Relaxed surfaces of MnCo3 (Pm-3m)

Miller indices refer to the conventional cell with roughly a = 3.6 Å. A slab's termination, or an adsorbate's site, needn't be the most stable one. Unless it was free, the lattice is the bulk crystal's, which may come from another functional.

A (111) slab (15 Co and 5 Mn atoms, net moment 46.6 μB), relaxed in r2SCAN:
20
Lattice="5.0983 0 0 2.5491 4.4152 0 0 0 22.6054" pbc="T T F"
Mn 5.098 2.943 6.766
Co 1.229 0.71 7.27
Co 3.869 0.71 7.27
Co 2.549 2.996 7.27
Co 5.098 1.512 9.196
Co 3.859 3.659 9.196
Co 6.338 3.659 9.196
Mn 2.549 1.472 9.31
Mn 0 0 11.303
Co 2.549 0 11.303
Co 1.275 2.208 11.303
Co 3.824 2.208 11.303
Mn 5.098 2.943 13.296
Co 1.309 0.756 13.409
Co 3.789 0.756 13.409
Co 2.549 2.903 13.409
Co 5.098 1.419 15.335
Co 3.778 3.706 15.335
Co 6.418 3.706 15.335
Mn 2.549 1.472 15.839

A (111) slab with O added as an adsorbate (45 Co, 15 Mn and 1 O atoms, net moment 138.9 μB), relaxed in r2SCAN with the first 36 atoms held:
61
Lattice="7.6474 4.4152 0 0 8.8305 0 0 0 22.6054" pbc="T T F"
Mn 0 2.943 5.516
Mn 5.098 2.943 5.516
Mn 2.549 7.359 5.516
Co 1.229 0.71 6.02
Co 2.549 2.996 6.02
Co 1.32 5.125 6.02
Co 3.778 5.125 6.02
Co 6.418 5.125 6.02
Co 0 7.411 6.02
Co 5.098 7.411 6.02
Co 3.869 9.54 6.02
Co 6.327 9.54 6.02
Co 0 1.512 7.946
Co 1.24 3.659 7.946
Co 3.859 3.659 7.946
Co 6.338 3.659 7.946
Co 2.549 5.927 7.946
Co 1.309 8.074 7.946
Co 3.789 8.074 7.946
Co 6.408 8.074 7.946
Co 5.098 10.343 7.946
Mn 2.549 1.472 8.06
Mn 0 5.887 8.06
Mn 5.098 5.887 8.06
Mn 0 0 10.053
Co 1.275 2.208 10.053
Co 3.824 2.208 10.053
Co 0 4.415 10.053
Mn 2.549 4.415 10.053
Co 5.098 4.415 10.053
Co 1.275 6.623 10.053
Co 3.824 6.623 10.053
Co 6.373 6.623 10.053
Co 2.549 8.83 10.053
Mn 5.098 8.83 10.053
Co 6.373 11.038 10.053
Mn 2.554 7.344 12.026
Mn 7.637 7.37 12.026
Co 1.198 5.183 12.106
Co 6.337 5.171 12.123
Co 0 7.317 12.123
Co 5.088 7.277 12.106
Co 1.313 0.758 12.165
Co 2.533 2.93 12.166
Mn 5.086 2.936 12.18
Co 3.817 5.127 12.177
Co 3.804 9.559 12.166
Co 6.349 9.573 12.177
Co 2.381 5.694 14.022
Co 6.122 8.046 14.022
Co 1.076 3.563 14.063
Co 6.39 3.689 14.141
Co 7.526 5.798 14.05
Co 1.137 8.034 14.05
Co 3.623 7.981 14.063
Co 3.656 3.693 14.288
Co 5.026 10.15 14.288
Mn 2.436 1.406 14.483
Mn 4.965 5.825 14.455
Mn 7.527 10.218 14.455
O 3.88 2.24 15.403

A (111) slab with O added as an adsorbate (45 Co, 15 Mn and 1 O atoms, net moment 139.1 μB), relaxed in r2SCAN with the first 36 atoms held:
61
Lattice="7.6474 4.4152 0 0 8.8305 0 0 0 22.6054" pbc="T T F"
Mn 0 2.943 5.516
Mn 5.098 2.943 5.516
Mn 2.549 7.359 5.516
Co 1.229 0.71 6.02
Co 2.549 2.996 6.02
Co 1.32 5.125 6.02
Co 3.778 5.125 6.02
Co 6.418 5.125 6.02
Co 0 7.411 6.02
Co 5.098 7.411 6.02
Co 3.869 9.54 6.02
Co 6.327 9.54 6.02
Co 0 1.512 7.946
Co 1.24 3.659 7.946
Co 3.859 3.659 7.946
Co 6.338 3.659 7.946
Co 2.549 5.927 7.946
Co 1.309 8.074 7.946
Co 3.789 8.074 7.946
Co 6.408 8.074 7.946
Co 5.098 10.343 7.946
Mn 2.549 1.472 8.06
Mn 0 5.887 8.06
Mn 5.098 5.887 8.06
Mn 0 0 10.053
Co 1.275 2.208 10.053
Co 3.824 2.208 10.053
Co 0 4.415 10.053
Mn 2.549 4.415 10.053
Co 5.098 4.415 10.053
Co 1.275 6.623 10.053
Co 3.824 6.623 10.053
Co 6.373 6.623 10.053
Co 2.549 8.83 10.053
Mn 5.098 8.83 10.053
Co 6.373 11.038 10.053
Mn 0 2.523 12.105
Co 2.574 2.458 12.125
Co 1.245 4.702 12.136
Co 3.839 4.728 12.126
Co 6.355 4.703 12.133
Co 5.074 6.873 12.125
Co 1.292 9.118 12.133
Co 3.809 9.144 12.126
Co 6.402 9.118 12.136
Co 0 6.901 12.189
Mn 2.513 6.95 12.154
Mn 5.134 11.365 12.154
Co 0 0.469 14.022
Co 2.553 4.596 14.003
Co 5.094 9.011 14.003
Co 1.353 2.485 14.104
Co 6.295 6.9 14.104
Co 3.898 2.392 14.194
Co 3.75 6.807 14.194
Mn 5.083 4.653 14.341
Co 1.283 6.874 14.34
Mn 2.564 9.068 14.341
Co 6.364 11.29 14.34
Mn 0 4.59 14.441
O 0 6.148 15.466

A (111) slab (45 Co and 15 Mn atoms, net moment 139.7 μB), relaxed in r2SCAN with the first 36 atoms held:
60
Lattice="7.6474 4.4152 0 0 8.8305 0 0 0 22.6054" pbc="T T F"
Mn 0 2.943 5.516
Mn 5.098 2.943 5.516
Mn 2.549 7.359 5.516
Co 1.229 0.71 6.02
Co 2.549 2.996 6.02
Co 1.32 5.125 6.02
Co 3.778 5.125 6.02
Co 6.418 5.125 6.02
Co 0 7.411 6.02
Co 5.098 7.411 6.02
Co 3.869 9.54 6.02
Co 6.327 9.54 6.02
Co 0 1.512 7.946
Co 1.24 3.659 7.946
Co 3.859 3.659 7.946
Co 6.338 3.659 7.946
Co 2.549 5.927 7.946
Co 1.309 8.074 7.946
Co 3.789 8.074 7.946
Co 6.408 8.074 7.946
Co 5.098 10.343 7.946
Mn 2.549 1.472 8.06
Mn 0 5.887 8.06
Mn 5.098 5.887 8.06
Mn 0 0 10.053
Co 1.275 2.208 10.053
Co 3.824 2.208 10.053
Co 0 4.415 10.053
Mn 2.549 4.415 10.053
Co 5.098 4.415 10.053
Co 1.275 6.623 10.053
Co 3.824 6.623 10.053
Co 6.373 6.623 10.053
Co 2.549 8.83 10.053
Mn 5.098 8.83 10.053
Co 6.373 11.038 10.053
Mn 0 2.515 12.116
Co 1.275 4.7 12.13
Co 3.868 4.772 12.13
Co 0 6.777 12.103
Mn 2.539 6.963 12.131
Co 6.373 9.115 12.13
Co 3.78 9.188 12.13
Mn 5.109 11.378 12.131
Co 2.568 2.5 12.159
Co 6.37 4.693 12.164
Co 5.079 6.915 12.159
Co 1.277 9.109 12.164
Co 2.559 4.755 14.019
Co 5.088 9.171 14.019
Co 0 0.563 14.074
Co 1.355 2.626 14.135
Co 6.292 7.041 14.135
Co 3.943 2.505 14.226
Co 3.705 6.92 14.226
Co 1.162 7.055 14.185
Co 6.485 11.471 14.185
Mn 0 4.775 14.356
Mn 5.093 4.789 14.381
Mn 2.554 9.204 14.381
